Relaxed surfaces of MgPt (P4/mmm)

Miller indices refer to the conventional cell with roughly a = 3.0 Å, c = 3.5 Å. A slab's termination, or an adsorbate's site, needn't be the most stable one. Unless it was free, the lattice is the bulk crystal's, which may come from another functional.

A (101) slab (4 Mg and 4 Pt atoms), relaxed in RPBE:
8
Lattice="3.0247 0 0 0 4.679 0 0 0 21.2433" pbc="T T F"
Mg 0 0.485 7.055
Pt 1.512 2.824 7.282
Pt 1.512 0.532 9.409
Mg 0 2.88 9.515
Mg 0 0.612 11.729
Pt 1.512 2.96 11.834
Pt 1.512 0.668 13.961
Mg 0 3.007 14.188

A (101) slab with CO added as an adsorbate (1 C, 16 Mg, 1 O and 16 Pt atoms), relaxed in RPBE with the first 16 atoms held:
34
Lattice="6.0495 4.679 0 -6.0495 4.679 0 0 0 21.2433" pbc="T T F"
Mg 0 0.485 5.805
Mg -3.025 5.164 5.805
Mg 0 5.164 5.805
Mg 3.025 5.164 5.805
Pt -1.512 2.824 6.032
Pt 1.512 2.824 6.032
Pt -1.512 7.504 6.032
Pt 1.512 7.504 6.032
Pt -4.537 5.211 8.159
Pt -1.512 5.211 8.159
Pt 1.512 5.211 8.159
Pt 4.537 5.211 8.159
Mg -3.025 2.88 8.265
Mg 0 2.88 8.265
Mg 3.025 2.88 8.265
Mg 0 7.559 8.265
Mg -3.027 5.276 10.441
Mg 3.027 5.276 10.441
Mg 0 0.6 10.504
Mg 0 5.279 10.496
Pt -1.513 2.919 10.604
Pt 1.513 2.919 10.604
Pt -1.515 7.647 10.596
Pt 1.515 7.647 10.596
Pt -1.642 5.329 12.702
Pt 1.642 5.329 12.701
Mg 0 3.154 12.9
Pt -4.583 5.333 12.888
Pt 4.582 5.333 12.888
Mg 0 7.5 12.886
Mg -3.025 2.992 12.979
Mg 3.025 2.992 12.98
C 0 0.613 14.311
O 0 0.606 15.502

A (101) slab with CO added as an adsorbate (1 C, 16 Mg, 1 O and 16 Pt atoms), relaxed in RPBE with the first 16 atoms held:
34
Lattice="6.0495 4.679 0 -6.0495 4.679 0 0 0 21.2433" pbc="T T F"
Mg 0 0.485 5.805
Mg -3.025 5.164 5.805
Mg 0 5.164 5.805
Mg 3.025 5.164 5.805
Pt -1.512 2.824 6.032
Pt 1.512 2.824 6.032
Pt -1.512 7.504 6.032
Pt 1.512 7.504 6.032
Pt -4.537 5.211 8.159
Pt -1.512 5.211 8.159
Pt 1.512 5.211 8.159
Pt 4.537 5.211 8.159
Mg -3.025 2.88 8.265
Mg 0 2.88 8.265
Mg 3.025 2.88 8.265
Mg 0 7.559 8.265
Mg 0.016 0.722 10.471
Mg -3.011 5.4 10.466
Mg -0.014 5.4 10.466
Mg 3.009 5.401 10.471
Pt 1.506 3.091 10.583
Pt -1.512 7.811 10.602
Pt 1.519 7.77 10.583
Pt -1.512 3.001 10.653
Pt -4.503 5.631 12.698
Pt -1.512 5.638 12.709
Pt 1.478 5.631 12.698
Mg 3.003 3.268 12.898
Pt 4.537 5.697 12.92
Mg 0.022 7.947 12.898
Mg -3.044 3.341 12.954
Mg 0.019 3.341 12.954
C 4.537 5.469 14.785
O 4.537 5.366 15.944
